Relaxed crystal structures

HfMnPt6 (P4/mmm), relaxed in r2SCAN:
{"group": "P4/mmm", "cell": {"a": 3.968, "c": 7.897}, "sites": [["Hf", "1a", 0, 0, 0], ["Mn", "1b", 0, 0, 0.5], ["Pt", "1c", 0.5, 0.5, 0], ["Pt", "1d", 0.5, 0.5, 0.5], ["Pt", "4i", 0, 0.5, 0.2526]]}

Hf4Mn2In5 (Pbam), relaxed in r2SCAN:
{"group": "Pbam", "cell": {"a": 17.721, "b": 7.504, "c": 3.376}, "sites": [["In", "2a", 0, 0, 0], ["Hf", "4g", 0.2186, 0.2788, 0], ["Hf", "4g", 0.4217, 0.1523, 0], ["Mn", "4h", 0.3071, 0.0737, 0.5], ["In", "4h", 0.5698, 0.181, 0.5], ["In", "4h", 0.8439, 0.0477, 0.5]]}

Hf4Mn2In5 (Pbam), relaxed in r2SCAN:
{"group": "Pbam", "cell": {"a": 18.477, "b": 7.591, "c": 3.218}, "sites": [["In", "2b", 0, 0, 0.5], ["Hf", "4g", 0.2181, 0.31, 0], ["Hf", "4g", 0.4275, 0.1993, 0], ["Mn", "4h", 0.3098, 0.1062, 0.5], ["In", "4h", 0.5724, 0.1439, 0.5], ["In", "4h", 0.8393, 0.0137, 0.5]]}

HfMnNi6 (Fm-3m), relaxed in r2SCAN:
{"group": "Fm-3m", "cell": {"a": 7.257}, "sites": [["Hf", "4a", 0, 0, 0], ["Mn", "4b", 0.5, 0.5, 0.5], ["Ni", "24d", 0, 0.25, 0.25]]}

HfMnPt6 (Fm-3m), relaxed in r2SCAN:
{"group": "Fm-3m", "cell": {"a": 7.931}, "sites": [["Hf", "4a", 0, 0, 0], ["Mn", "4b", 0.5, 0.5, 0.5], ["Pt", "24d", 0, 0.25, 0.25]]}
